Relaxed point defects in ZnIn2O4 (Fd-3m)

Each is one defect in a periodic cell, named by the atoms that it adds and removes. Nearby atoms may have rearranged, and its site needn't be the most stable one. Unless it was free, the lattice is the bulk crystal's, which may come from another functional.

O in place of one Zn atom (In24O49Zn11, charge -2), loosely relaxed in r2SCAN:
84
Lattice="-8.9253 -4.4627 4.4627 -4.4627 4.4627 8.9253 -4.4627 8.9253 -4.4627" pbc="T T T"
In -4.447 6.625 -2.273
O -6.624 6.785 -2.183
O -10.95 4.285 -0.213
O -4.521 6.776 -0.09
O -4.427 2.175 0.038
In -2.229 2.242 0.014
In -8.911 4.449 -0.024
O -6.726 4.516 0.043
O -8.851 6.637 0.024
In -6.698 6.696 -0.009
O -6.68 8.856 -0.022
Zn -7.802 1.094 1.112
Zn -7.821 10.048 1.125
O -13.054 4.104 1.533
O -8.951 -0.054 2.248
O -4.458 0.056 2.18
O -11.157 2.093 2.173
In -4.51 2.246 2.214
O -2.389 2.248 2.189
O -8.86 4.495 2.172
In -6.712 4.471 2.236
O -6.752 6.64 2.173
In -8.958 6.68 2.205
In -11.144 8.932 2.237
In -2.293 0.033 2.253
O -6.659 2.293 2.284
O -4.542 4.442 2.275
O -8.944 8.873 2.257
O -11.012 6.86 2.372
O -13.656 5.044 2.506
Zn -10.082 3.344 3.299
Zn -5.618 -1.147 3.373
Zn -5.575 7.786 3.358
O -9.094 -2.062 4.321
O -11.15 -0.014 4.396
O -4.528 2.284 4.399
O -6.634 4.404 4.408
In -11.172 6.692 4.428
O -8.949 6.704 4.422
O -11.075 8.896 4.439
In -8.893 8.859 4.431
O -8.849 10.977 4.428
In -8.931 0.001 4.456
O -6.741 0.079 4.504
O -8.883 2.187 4.512
In -6.702 2.235 4.478
In -13.419 4.484 4.522
O -11.23 4.49 4.513
In -4.451 4.451 4.46
O -6.717 8.954 4.501
O -13.343 6.682 4.589
Zn -12.282 1.126 5.556
Zn -7.802 5.563 5.58
Zn -12.238 10.048 5.561
O -8.881 0.068 6.65
O -4.394 4.486 6.62
O -11.179 6.62 6.624
O -8.863 8.938 6.629
In -8.917 2.218 6.694
O -6.735 2.195 6.659
O -11.11 2.277 6.742
O -8.973 4.392 6.742
O -13.319 4.491 6.67
In -11.14 4.452 6.675
O -15.533 6.693 6.699
In -13.36 6.697 6.721
O -6.664 6.722 6.724
In -15.573 8.896 6.663
O -13.359 8.875 6.702
Zn -10.006 -1.17 7.775
Zn -10.039 7.799 7.788
Zn -5.504 3.372 7.895
In -11.157 2.222 8.92
O -8.976 2.285 8.869
O -11.092 4.399 8.854
In -8.925 4.459 8.92
In -15.609 6.696 8.914
O -13.378 6.703 8.866
O -11.199 0.043 8.953
O -13.333 2.163 8.989
O -6.777 4.511 8.995
O -11.19 2.17 11.074
In -15.588 4.421 11.135
In -13.373 2.2 11.194

O in place of one Zn atom (In24O49Zn11, charge +1, atomic moments summing to 0.9 μB), loosely relaxed in r2SCAN:
84
Lattice="-8.9253 -4.4627 4.4627 -4.4627 4.4627 8.9253 -4.4627 8.9253 -4.4627" pbc="T T T"
In -4.436 6.668 -2.238
O -6.604 6.783 -2.208
O -11.004 4.31 -0.171
O -4.516 6.77 -0.076
O -6.631 8.872 -0.07
In -2.243 2.265 -0.021
In -8.924 4.455 -0.012
O -6.749 4.533 0.042
In -6.691 6.69 -0.037
O -4.405 2.18 0.059
O -8.883 6.659 0.092
Zn -7.793 1.108 1.104
Zn -7.805 10.07 1.076
O -12.366 5.472 1.492
O -8.972 -0.02 2.247
O -4.416 0.048 2.19
In -2.258 0.029 2.227
O -11.213 2.189 2.165
In -4.455 2.232 2.231
O -2.276 2.185 2.185
In -6.671 4.457 2.21
O -8.881 4.562 2.185
O -11.626 6.249 2.17
In -8.788 6.703 2.238
O -6.674 6.653 2.158
O -6.634 2.288 2.276
O -4.504 4.41 2.279
O -9.03 8.825 2.271
O -13.387 4.47 2.377
Zn -5.605 -1.123 3.344
Zn -10.055 3.36 3.334
Zn -5.546 7.807 3.386
O -9.082 -2.064 4.31
O -11.139 -0.001 4.393
In -8.939 0.021 4.439
In -6.705 2.251 4.438
O -4.526 2.28 4.408
O -6.643 4.425 4.383
O -9.029 6.745 4.355
O -11.104 8.821 4.351
O -8.876 2.191 4.503
O -11.209 4.54 4.535
In -4.454 4.469 4.455
O -13.3 6.639 4.525
In -8.92 8.935 4.46
O -6.764 8.975 4.49
O -8.883 11.103 4.514
O -6.737 0.046 4.556
In -13.397 4.454 4.575
In -11.144 6.697 4.609
Zn -12.266 1.117 5.581
Zn -7.782 5.548 5.592
Zn -12.287 10.059 5.56
O -8.83 0.051 6.645
O -6.743 2.258 6.631
O -4.404 4.52 6.613
O -8.884 8.966 6.623
In -6.689 0.144 6.694
O -11.103 2.284 6.748
In -8.937 2.252 6.674
O -8.976 4.424 6.744
O -13.32 4.529 6.7
In -11.151 4.458 6.741
O -11.201 6.643 6.718
O -15.567 6.702 6.697
In -13.395 6.715 6.726
O -6.673 6.756 6.696
O -13.387 8.889 6.708
Zn -10.024 -1.116 7.801
Zn -5.546 3.415 7.818
Zn -10.014 7.817 7.84
In -11.135 2.221 8.934
O -8.948 2.282 8.851
O -11.07 4.394 8.896
In -8.905 4.462 8.929
In -15.601 6.687 8.901
O -13.403 6.728 8.879
O -11.193 0.043 8.965
O -13.316 2.178 8.978
O -6.732 4.532 8.996
In -11.147 -0.004 11.137
O -11.189 2.18 11.093
In -15.603 4.463 11.142
In -13.379 2.24 11.152

O in place of one Zn atom (In24O49Zn11, charge -1, atomic moments summing to 0.9 μB), loosely relaxed in r2SCAN:
84
Lattice="-8.9253 -4.4627 4.4627 -4.4627 4.4627 8.9253 -4.4627 8.9253 -4.4627" pbc="T T T"
In -4.446 6.577 -2.256
O -6.583 6.812 -2.193
O -10.959 4.257 -0.184
O -4.512 6.79 -0.116
O -6.644 8.869 -0.06
O -4.418 2.164 0.044
In -2.233 2.238 0.008
In -8.907 4.444 -0.015
O -6.718 4.517 0.036
O -8.845 6.641 0.021
In -6.693 6.685 -0.011
Zn -7.797 1.094 1.108
Zn -7.825 10.065 1.115
O -13.04 4.219 1.436
O -8.962 -0.038 2.246
O -4.497 0.055 2.181
O -11.203 2.13 2.175
O -2.365 2.193 2.201
In -4.515 2.259 2.207
O -8.861 4.502 2.175
In -6.708 4.474 2.236
O -6.736 6.647 2.16
In -8.938 6.692 2.209
In -11.149 8.931 2.244
In -2.379 0.022 2.277
O -6.66 2.298 2.278
O -4.533 4.443 2.272
O -8.935 8.893 2.258
O -13.543 5.044 2.405
O -10.994 6.865 2.389
Zn -10.061 3.343 3.315
Zn -5.643 -1.151 3.386
Zn -5.573 7.78 3.372
O -9.104 -2.056 4.309
O -11.159 -0.015 4.4
O -4.526 2.284 4.39
O -6.634 4.401 4.405
In -11.148 6.693 4.447
O -8.935 6.714 4.422
O -11.078 8.902 4.448
In -8.901 8.869 4.427
In -8.941 0.005 4.456
O -6.752 0.075 4.515
O -8.885 2.186 4.513
In -6.703 2.233 4.469
O -11.242 4.487 4.508
In -4.454 4.452 4.465
O -6.727 8.952 4.509
O -8.863 11.022 4.484
In -13.414 4.463 4.564
O -13.338 6.636 4.553
Zn -12.27 1.123 5.567
Zn -7.798 5.563 5.577
Zn -12.25 10.043 5.557
O -4.407 4.482 6.632
O -11.182 6.615 6.625
O -8.862 8.917 6.629
O -8.888 0.06 6.655
In -8.925 2.215 6.695
O -6.744 2.188 6.652
O -11.114 2.278 6.747
O -8.971 4.39 6.741
O -13.323 4.494 6.686
In -11.14 4.45 6.687
O -15.53 6.695 6.692
In -13.356 6.71 6.709
O -6.669 6.721 6.724
In -15.594 8.898 6.681
O -13.374 8.881 6.707
Zn -10.022 -1.152 7.795
Zn -10.034 7.778 7.795
Zn -5.544 3.35 7.85
In -11.154 2.217 8.93
O -8.971 2.284 8.875
O -11.09 4.394 8.86
In -8.927 4.454 8.913
In -15.587 6.656 8.897
O -13.372 6.702 8.858
O -11.202 0.039 8.965
O -13.331 2.161 8.988
O -6.76 4.498 9.032
O -11.201 2.163 11.089
In -15.587 4.419 11.145
In -13.384 2.207 11.179

O in place of one In atom (In23O49Zn12, charge +1, atomic moments summing to 1.8 μB), loosely relaxed in r2SCAN:
84
Lattice="-8.9253 -4.4627 4.4627 -4.4627 4.4627 8.9253 -4.4627 8.9253 -4.4627" pbc="T T T"
In -4.466 6.794 -2.319
O -6.636 6.81 -2.183
O -4.521 6.707 -0.146
O -6.622 8.88 -0.077
O -4.447 2.181 0.026
In -2.253 2.257 -0.026
O -11.159 4.368 -0.046
O -6.804 4.495 0.044
In -6.698 6.683 -0.02
In -9.008 4.456 0.065
O -8.874 6.637 0.076
Zn -7.843 1.102 1.094
Zn -12.25 5.629 1.106
Zn -7.808 10.056 1.064
O -11.269 2.106 2.11
O -8.952 8.91 2.15
O -4.414 0.059 2.17
In -2.237 0.067 2.227
In -4.482 2.241 2.208
O -2.289 2.23 2.155
O -6.664 2.282 2.246
O -4.531 4.414 2.248
O -8.897 4.545 2.217
In -6.718 4.455 2.229
O -6.695 6.626 2.153
In -11.035 8.954 2.2
O -8.968 -0.069 2.271
O -13.436 4.477 2.272
O -11.054 6.805 2.326
In -8.826 6.809 2.301
Zn -10.054 3.285 3.307
Zn -5.539 7.78 3.331
Zn -5.572 -1.113 3.365
O -11.153 -0.045 4.296
O -8.987 -2.165 4.404
In -6.702 2.219 4.43
O -4.523 2.29 4.374
O -6.626 4.381 4.405
In -4.444 4.455 4.429
O -8.957 6.533 4.435
In -11.088 6.576 4.447
In -8.934 -0.006 4.454
O -6.75 0.056 4.49
O -8.886 2.153 4.506
O -11.217 4.432 4.494
In -13.395 4.454 4.451
O -13.259 6.663 4.503
O -6.631 8.924 4.471
O -8.912 11.295 4.478
O -10.913 8.875 4.756
O -9.506 8.906 5.032
Zn -12.287 1.101 5.532
Zn -7.773 5.494 5.61
Zn -12.416 10.202 5.786
O -9.238 8.955 6.438
O -6.743 2.17 6.644
O -13.329 4.492 6.604
O -4.424 4.528 6.612
O -11.224 6.562 6.618
In -6.677 8.883 6.557
O -8.775 0.033 6.674
O -11.097 2.219 6.737
In -8.918 2.194 6.698
In -11.171 4.381 6.684
O -15.558 6.748 6.678
In -13.386 6.689 6.678
O -6.661 6.741 6.726
O -8.984 4.36 6.757
O -13.451 8.877 6.786
Zn -10.007 -1.114 7.811
Zn -5.624 3.408 7.762
Zn -10.267 7.631 7.936
In -15.705 6.564 8.809
In -11.149 2.208 8.929
O -8.965 2.265 8.892
O -11.114 4.389 8.861
In -8.942 4.454 8.924
O -13.481 6.737 8.855
O -11.188 0.034 8.977
O -13.314 2.156 8.97
O -6.773 4.551 8.966
In -13.373 2.229 11.148
O -11.188 2.168 11.111
In -11.175 -0.006 11.163

O in place of one In atom (In23O49Zn12, charge -1), loosely relaxed in r2SCAN:
84
Lattice="-8.9253 -4.4627 4.4627 -4.4627 4.4627 8.9253 -4.4627 8.9253 -4.4627" pbc="T T T"
In -4.559 6.596 -2.357
O -6.71 6.759 -2.204
In -2.356 4.454 -2.145
O -11.133 4.413 -0.057
In -6.679 6.653 -0.059
O -4.505 6.787 -0.065
O -6.604 8.856 -0.083
In -8.994 4.425 0.038
O -8.872 6.602 -0.016
O -4.404 2.159 0.079
In -2.206 2.24 0.059
O -6.829 4.471 0.076
Zn -7.795 10.039 1.032
Zn -7.874 1.108 1.116
Zn -12.24 5.591 1.155
O -8.981 8.894 1.996
O -11.231 2.14 2.113
O -6.735 6.614 2.103
In -8.905 6.834 2.137
In -2.223 0.01 2.235
O -4.419 0.068 2.195
In -4.48 2.245 2.222
O -2.282 2.195 2.217
In -6.747 4.458 2.237
O -8.911 4.586 2.212
O -9.057 -0.044 2.28
O -6.682 2.282 2.268
O -13.432 4.396 2.257
O -4.548 4.43 2.262
O -11.054 6.788 2.338
In -11.023 9.059 2.363
Zn -5.494 7.671 3.186
Zn -10.076 3.339 3.307
Zn -5.576 -1.097 3.378
O -8.952 -2.182 4.425
O -4.522 2.321 4.371
O -6.63 4.408 4.409
In -13.341 4.464 4.402
In -4.446 4.47 4.438
O -8.568 6.851 4.394
O -11.246 8.894 4.44
O -11.055 -0.06 4.494
In -8.891 -0.005 4.492
O -6.754 0.071 4.525
O -8.892 2.197 4.498
In -6.699 2.22 4.453
O -11.141 4.62 4.501
O -13.348 6.631 4.524
In -11.153 6.836 4.491
O -6.83 8.655 4.467
O -8.91 11.23 4.486
O -8.295 8.262 4.625
Zn -12.299 1.122 5.531
Zn -12.321 10.022 5.577
Zn -7.661 5.479 5.716
O -6.767 2.279 6.624
O -13.329 4.503 6.618
O -4.418 4.56 6.609
O -11.212 6.65 6.649
O -8.828 0.077 6.66
In -8.942 2.229 6.682
O -11.122 2.31 6.728
In -11.148 4.486 6.672
O -15.594 6.743 6.714
In -13.423 6.681 6.691
O -8.971 4.425 6.753
O -6.627 6.745 6.807
O -13.479 8.848 6.77
O -8.871 9.038 7.051
Zn -9.996 -1.091 7.814
Zn -5.566 3.387 7.823
Zn -10.065 7.801 7.868
In -11.166 2.252 8.915
O -9.008 2.311 8.865
O -11.129 4.435 8.863
In -8.94 4.466 8.947
In -15.784 6.639 8.855
O -13.568 6.672 8.867
O -11.199 0.074 8.973
O -13.336 2.182 8.957
O -6.767 4.542 8.986
O -11.218 2.211 11.095
In -11.172 0.023 11.163
In -13.387 2.268 11.157

O in place of one In atom (In23O49Zn12, charge -3), loosely relaxed in r2SCAN:
84
Lattice="-8.9253 -4.4627 4.4627 -4.4627 4.4627 8.9253 -4.4627 8.9253 -4.4627" pbc="T T T"
In -4.515 6.563 -2.371
In -6.644 8.948 -2.238
O -6.686 6.787 -2.147
O -4.506 6.74 -0.098
O -6.57 8.873 -0.084
In -2.217 2.252 0.004
O -11.131 4.381 -0.04
In -6.673 6.686 0.012
O -4.407 2.177 0.077
In -8.989 4.45 0.084
O -6.785 4.499 0.075
O -8.847 6.619 0.083
Zn -7.883 1.116 1.096
Zn -7.753 10.031 1.063
Zn -12.229 5.576 1.152
O -8.938 8.87 1.982
O -11.214 2.134 2.135
O -4.388 0.052 2.2
In -4.444 2.231 2.229
O -2.245 2.205 2.195
In -6.703 4.449 2.238
O -8.859 4.519 2.206
O -6.648 6.616 2.169
O -9 -0.075 2.268
O -6.641 2.259 2.269
O -13.419 4.381 2.262
O -4.497 4.405 2.25
O -11.062 6.756 2.301
In -11.014 8.957 2.288
In -8.808 6.828 2.363
Zn -10.057 3.299 3.29
Zn -5.536 7.827 3.332
Zn -5.54 -1.115 3.425
O -8.958 -2.194 4.41
O -11.079 -0.067 4.369
In -8.919 0.009 4.424
O -4.484 2.294 4.374
In -13.318 4.435 4.411
O -6.569 4.36 4.401
In -4.408 4.45 4.429
O -8.882 6.464 4.406
O -10.461 8.734 4.424
O -11.942 9.098 4.356
O -6.751 0.054 4.499
O -8.858 2.188 4.513
In -6.673 2.206 4.463
O -11.17 4.464 4.511
O -13.231 6.602 4.51
In -10.967 6.679 4.505
O -6.569 8.943 4.48
O -8.874 11.296 4.488
Zn -12.266 1.099 5.486
Zn -7.767 5.496 5.584
Zn -12.47 10.231 5.789
O -8.842 0.039 6.564
O -6.739 2.206 6.631
O -13.293 4.507 6.602
O -4.401 4.526 6.601
In -6.815 8.836 6.553
O -11.102 2.245 6.735
In -8.903 2.18 6.725
In -11.137 4.431 6.671
O -11.192 6.612 6.678
In -13.354 6.708 6.679
O -15.527 6.755 6.667
In -15.633 8.919 6.731
O -8.968 4.359 6.775
O -6.619 6.667 6.763
O -13.489 8.887 6.839
O -8.863 8.969 6.88
Zn -9.896 -1.104 7.834
Zn -5.571 3.361 7.816
Zn -10.056 7.829 7.82
In -15.734 6.555 8.837
In -11.177 2.246 8.928
O -9.061 2.37 8.901
O -11.138 4.427 8.866
In -8.951 4.498 8.935
O -13.472 6.742 8.853
O -11.151 0.053 8.983
O -13.311 2.152 8.972
O -6.773 4.54 8.983
O -11.192 2.19 11.123
In -13.385 2.231 11.158

O in place of one In atom (In23O49Zn12, charge -5), loosely relaxed in r2SCAN:
84
Lattice="-8.9253 -4.4627 4.4627 -4.4627 4.4627 8.9253 -4.4627 8.9253 -4.4627" pbc="T T T"
In -4.532 6.566 -2.365
O -6.706 6.766 -2.16
In -6.628 8.967 -2.226
O -4.523 6.708 -0.095
O -6.523 8.843 -0.088
In -2.211 2.252 0.021
O -11.142 4.349 -0.035
In -6.687 6.671 0.029
O -4.41 2.168 0.071
In -8.978 4.413 0.097
O -6.75 4.482 0.117
O -8.803 6.509 0.125
Zn -7.683 10.113 1.011
Zn -7.867 1.131 1.13
Zn -12.233 5.588 1.155
O -9.036 8.827 1.253
O -11.235 2.135 2.149
O -2.292 2.175 2.145
In -4.429 2.285 2.219
O -13.419 4.348 2.245
O -8.856 4.466 2.177
O -6.691 6.659 2.208
O -9.037 -0.049 2.257
O -4.374 0.088 2.27
O -6.627 2.283 2.28
In -6.74 4.49 2.294
O -4.512 4.462 2.253
O -11.121 6.733 2.262
In -11.01 8.987 2.376
In -8.85 6.943 2.47
Zn -10.055 3.397 3.33
Zn -5.513 7.832 3.344
O -9.604 8.438 3.783
Zn -5.213 -0.784 3.904
O -11.125 -0.049 4.347
O -4.472 2.363 4.349
O -12.135 8.826 4.346
O -8.979 -2.177 4.405
In -8.966 0.054 4.415
In -13.288 4.412 4.41
O -6.523 4.366 4.435
In -4.37 4.478 4.432
O -8.985 5.993 4.401
O -6.864 0.124 4.507
O -8.867 2.245 4.518
In -6.661 2.223 4.484
O -11.208 4.466 4.528
In -10.917 6.943 4.535
O -6.577 8.948 4.472
O -8.896 11.284 4.489
O -13.259 6.508 4.582
Zn -12.253 1.13 5.516
Zn -7.732 5.472 5.654
Zn -12.375 10.11 5.701
O -8.879 0.122 6.516
In -6.84 8.838 6.544
O -13.268 4.483 6.636
In -11.09 4.492 6.644
O -4.4 4.53 6.61
In -8.9 2.222 6.725
O -6.73 2.243 6.654
In -13.353 6.672 6.698
O -11.175 6.66 6.695
O -15.544 6.766 6.68
O -11.104 2.284 6.756
O -6.611 6.68 6.773
O -8.912 8.948 6.811
In -15.611 8.966 6.754
O -8.949 4.366 6.863
O -13.474 8.844 6.863
Zn -5.561 3.393 7.824
Zn -10.04 7.832 7.873
Zn -9.486 -0.791 8.163
O -9.034 2.364 8.913
O -11.13 4.461 8.872
In -15.751 6.566 8.852
O -13.48 6.708 8.862
O -11.116 0.086 9.008
O -13.315 2.168 8.973
In -11.165 2.283 8.953
In -8.953 4.478 9.016
O -6.774 4.531 8.985
O -11.242 2.172 11.087
In -13.364 2.251 11.173

O in place of one In atom (In23O49Zn12, charge +2, atomic moments summing to 0.9 μB), loosely relaxed in r2SCAN:
84
Lattice="-8.9253 -4.4627 4.4627 -4.4627 4.4627 8.9253 -4.4627 8.9253 -4.4627" pbc="T T T"
In -4.469 6.795 -2.302
O -6.632 6.801 -2.188
O -4.518 6.709 -0.144
O -6.625 8.87 -0.075
O -4.44 2.181 0.027
In -2.25 2.257 -0.019
O -11.176 4.361 -0.04
O -6.816 4.491 0.047
In -6.696 6.674 -0.024
In -9.016 4.456 0.076
O -8.875 6.645 0.085
Zn -7.785 10.073 1.048
Zn -7.836 1.098 1.097
Zn -12.246 5.645 1.111
O -11.271 2.098 2.085
O -4.41 0.053 2.168
In -2.238 0.063 2.226
In -4.481 2.234 2.211
O -2.291 2.226 2.159
In -6.715 4.447 2.231
O -8.903 4.549 2.236
O -6.693 6.62 2.15
O -8.902 8.933 2.202
In -11.05 8.958 2.216
O -8.99 -0.065 2.258
O -6.664 2.276 2.255
O -4.533 4.407 2.252
O -13.431 4.473 2.264
O -11.026 6.813 2.326
In -8.815 6.789 2.295
Zn -10.056 3.266 3.305
Zn -5.528 7.765 3.312
Zn -5.575 -1.109 3.359
O -11.154 -0.041 4.297
O -8.985 -2.163 4.405
In -6.704 2.221 4.436
O -4.523 2.284 4.383
O -6.631 4.388 4.407
In -4.446 4.455 4.429
In -11.109 6.572 4.447
O -6.68 8.908 4.426
In -8.933 -0.008 4.454
O -6.736 0.051 4.514
O -8.885 2.148 4.506
O -11.212 4.433 4.488
In -13.396 4.453 4.452
O -8.955 6.598 4.46
O -13.265 6.66 4.499
O -8.935 11.236 4.465
O -10.878 8.864 4.726
O -9.478 8.901 5.007
Zn -12.29 1.097 5.54
Zn -7.769 5.502 5.619
Zn -12.437 10.211 5.792
O -9.211 8.958 6.405
O -6.745 2.164 6.644
O -13.33 4.502 6.607
O -4.423 4.523 6.615
O -11.217 6.571 6.612
In -6.69 8.878 6.569
O -8.777 0.027 6.675
O -11.102 2.221 6.738
In -8.925 2.192 6.697
In -11.17 4.383 6.682
O -8.986 4.364 6.749
In -13.38 6.697 6.678
O -6.661 6.746 6.727
O -15.552 6.754 6.676
O -13.453 8.881 6.8
Zn -10.02 -1.111 7.811
Zn -5.637 3.409 7.751
Zn -10.267 7.629 7.947
In -15.691 6.583 8.799
In -11.153 2.215 8.927
O -8.969 2.269 8.886
O -11.112 4.396 8.856
In -8.94 4.456 8.92
O -13.485 6.731 8.858
O -11.194 0.042 8.978
O -13.324 2.163 8.972
O -6.766 4.546 8.967
O -11.195 2.173 11.111
In -11.173 0.002 11.16
In -13.378 2.228 11.151

O in place of one In atom (In23O49Zn12, charge -2, atomic moments summing to 0.9 μB), loosely relaxed in r2SCAN:
84
Lattice="-8.9253 -4.4627 4.4627 -4.4627 4.4627 8.9253 -4.4627 8.9253 -4.4627" pbc="T T T"
In -4.51 6.569 -2.345
In -6.648 8.95 -2.239
O -6.683 6.787 -2.148
O -4.519 6.748 -0.082
O -6.59 8.884 -0.078
In -2.224 2.242 0
O -11.128 4.392 -0.047
In -6.68 6.691 0.013
O -4.411 2.157 0.075
In -8.99 4.454 0.08
O -6.789 4.505 0.067
O -8.857 6.63 0.079
Zn -7.88 1.108 1.09
Zn -12.245 5.567 1.139
Zn -7.78 10.039 1.068
O -8.965 8.877 2.018
O -11.221 2.131 2.13
O -4.39 0.04 2.191
In -4.456 2.223 2.225
O -2.258 2.198 2.188
In -6.704 4.446 2.225
O -8.867 4.529 2.208
O -6.657 6.623 2.176
In -11.03 8.927 2.162
O -8.993 -0.08 2.269
O -6.649 2.263 2.256
O -13.422 4.398 2.274
O -4.506 4.399 2.251
O -11.066 6.785 2.329
In -8.795 6.825 2.36
Zn -10.062 3.292 3.275
Zn -5.527 7.826 3.341
Zn -5.55 -1.125 3.39
O -8.958 -2.192 4.414
O -11.083 -0.077 4.393
In -8.942 0.005 4.425
O -6.766 0.059 4.448
In -6.696 2.222 4.435
O -4.51 2.291 4.374
In -13.339 4.443 4.418
O -6.594 4.373 4.398
In -4.423 4.449 4.427
O -8.924 6.498 4.42
O -8.87 2.18 4.506
O -11.185 4.438 4.511
O -13.223 6.644 4.505
In -10.988 6.611 4.476
O -6.559 8.944 4.487
O -11.663 9.077 4.457
O -8.883 11.285 4.498
O -10.271 8.918 4.558
Zn -12.278 1.099 5.491
Zn -7.781 5.51 5.586
Zn -12.509 10.262 5.829
O -8.808 0.041 6.61
O -6.742 2.171 6.631
O -13.294 4.516 6.601
O -4.41 4.522 6.601
O -11.181 6.633 6.632
In -6.804 8.83 6.56
O -11.098 2.242 6.735
In -8.916 2.191 6.696
In -11.148 4.426 6.681
In -13.357 6.702 6.683
O -15.535 6.75 6.671
In -15.644 8.912 6.722
O -8.976 4.36 6.771
O -6.619 6.664 6.759
O -13.486 8.886 6.81
O -8.852 8.967 6.909
Zn -9.951 -1.122 7.808
Zn -5.571 3.36 7.812
Zn -10.048 7.818 7.844
In -15.73 6.555 8.837
O -13.46 6.749 8.844
In -11.171 2.224 8.92
O -9.028 2.325 8.888
O -11.128 4.409 8.863
In -8.946 4.477 8.936
O -11.163 0.036 8.974
O -13.307 2.146 8.969
O -6.771 4.529 8.978
O -11.187 2.175 11.107
In -13.377 2.232 11.154

O in place of one In atom (In23O49Zn12, charge -4, atomic moments summing to 0.9 μB), loosely relaxed in r2SCAN:
84
Lattice="-8.9253 -4.4627 4.4627 -4.4627 4.4627 8.9253 -4.4627 8.9253 -4.4627" pbc="T T T"
In -4.536 6.564 -2.371
O -6.702 6.765 -2.169
In -6.635 8.967 -2.225
O -4.509 6.719 -0.095
O -6.544 8.84 -0.081
In -2.209 2.258 0.027
O -11.14 4.351 -0.03
In -6.669 6.662 0.014
O -4.412 2.167 0.071
In -8.977 4.413 0.088
O -6.761 4.481 0.111
O -8.804 6.524 0.098
Zn -7.697 10.108 1.013
Zn -7.861 1.126 1.133
Zn -12.237 5.591 1.149
O -9.069 8.826 1.345
O -11.241 2.145 2.144
O -2.292 2.174 2.152
In -4.429 2.281 2.222
O -13.416 4.35 2.245
O -8.869 4.517 2.199
O -6.698 6.654 2.196
O -9.03 -0.045 2.264
O -4.379 0.086 2.274
O -6.632 2.292 2.285
In -6.727 4.485 2.283
O -4.512 4.46 2.26
O -11.108 6.749 2.276
In -8.859 6.876 2.363
In -11.004 8.983 2.381
Zn -10.077 3.364 3.309
Zn -5.521 7.826 3.345
Zn -5.235 -0.78 3.888
O -9.481 8.284 3.904
O -12.042 8.825 4.314
O -8.97 -2.177 4.414
O -11.119 -0.045 4.353
In -8.963 0.05 4.421
O -4.485 2.358 4.361
In -13.298 4.413 4.409
O -6.554 4.383 4.437
In -4.377 4.48 4.437
O -8.968 6.156 4.416
O -6.859 0.127 4.518
In -6.671 2.231 4.487
O -8.874 2.251 4.511
O -11.186 4.518 4.515
In -11.022 6.876 4.524
O -6.561 8.953 4.479
O -8.92 11.22 4.464
O -13.288 6.523 4.58
Zn -12.25 1.126 5.52
Zn -7.717 5.49 5.668
Zn -12.372 10.106 5.687
O -8.868 0.126 6.524
O -13.274 4.481 6.624
O -4.401 4.533 6.612
In -6.832 8.846 6.552
In -8.898 2.23 6.714
O -6.72 2.226 6.664
In -11.101 4.485 6.657
In -13.37 6.663 6.715
O -11.188 6.654 6.685
O -15.554 6.765 6.683
O -11.099 2.292 6.752
O -8.947 4.383 6.831
O -6.607 6.687 6.778
O -13.466 8.84 6.842
In -15.61 8.967 6.75
O -8.906 8.953 6.825
Zn -5.558 3.403 7.827
Zn -10.041 7.826 7.864
Zn -9.502 -0.784 8.144
In -15.756 6.565 8.85
O -9.022 2.358 8.899
O -11.123 4.459 8.871
O -13.479 6.719 8.875
O -11.112 0.086 9.005
O -13.314 2.167 8.973
In -11.162 2.281 8.955
In -8.947 4.479 9.008
O -6.772 4.533 8.984
O -11.234 2.173 11.09
In -13.357 2.257 11.175

Zn in place of one O atom (In24O47Zn13, charge +2), loosely relaxed in r2SCAN:
84
Lattice="-8.9253 -4.4627 4.4627 -4.4627 4.4627 8.9253 -4.4627 8.9253 -4.4627" pbc="T T T"
In -4.428 6.711 -2.166
In -6.699 8.959 -2.169
O -6.604 6.793 -2.147
In -2.256 2.29 0.01
In -8.876 4.504 0.03
In -6.655 6.729 0.037
O -4.478 6.806 -0.021
O -6.595 8.915 -0.015
O -4.396 2.172 0.062
O -11.17 4.521 0.052
O -6.707 4.557 0.088
Zn -13.282 4.659 0.146
O -8.86 6.678 0.105
Zn -7.773 1.131 1.119
Zn -7.779 10.087 1.142
Zn -11.65 5.912 1.616
In -11.151 0.023 2.234
O -4.388 0.064 2.178
O -11.191 2.211 2.195
O -2.279 2.188 2.186
In -4.456 2.251 2.245
O -13.359 4.49 2.221
O -8.875 4.579 2.207
O -6.701 6.668 2.213
In -11.17 8.816 2.214
O -8.97 -0.021 2.287
O -6.63 2.305 2.286
O -4.494 4.421 2.31
In -6.665 4.484 2.269
In -8.829 6.758 2.289
O -8.975 8.922 2.308
Zn -5.555 -1.114 3.336
Zn -10.01 3.352 3.376
Zn -5.538 7.848 3.367
O -8.964 -2.242 4.416
O -11.097 -0.022 4.416
In -6.694 2.201 4.437
O -4.508 2.296 4.444
O -8.946 6.806 4.439
O -11.079 8.916 4.408
In -8.927 0.002 4.457
O -6.75 0.008 4.509
O -8.867 2.176 4.518
O -6.617 4.399 4.455
In -13.351 4.509 4.493
In -4.449 4.464 4.495
O -11.175 4.58 4.51
O -13.279 6.682 4.525
In -8.914 9.014 4.472
O -6.744 9.024 4.517
O -8.851 11.283 4.533
In -11.097 6.754 4.551
Zn -12.267 1.132 5.613
Zn -7.785 5.589 5.602
Zn -12.245 10.083 5.604
O -8.874 0.01 6.634
O -6.796 2.056 6.589
O -8.867 9.02 6.64
In -8.947 2.202 6.691
In -11.121 4.484 6.719
O -13.3 4.558 6.669
In -13.353 6.726 6.726
O -11.175 6.669 6.683
In -15.559 8.966 6.694
O -11.099 2.304 6.757
O -8.933 4.4 6.767
O -4.395 4.52 6.791
O -15.536 6.804 6.791
O -6.625 6.772 6.762
O -13.406 8.913 6.792
Zn -5.73 3.183 7.641
Zn -10.046 -1.115 7.826
Zn -10.015 7.844 7.844
In -11.141 2.249 8.93
O -8.942 2.295 8.877
O -11.077 4.421 8.89
In -8.891 4.463 8.934
O -13.41 6.807 8.905
O -11.205 0.063 9.001
O -13.325 2.174 8.989
O -6.593 4.52 8.99
In -15.554 6.717 8.963
O -11.199 2.19 11.108
In -13.377 2.289 11.13
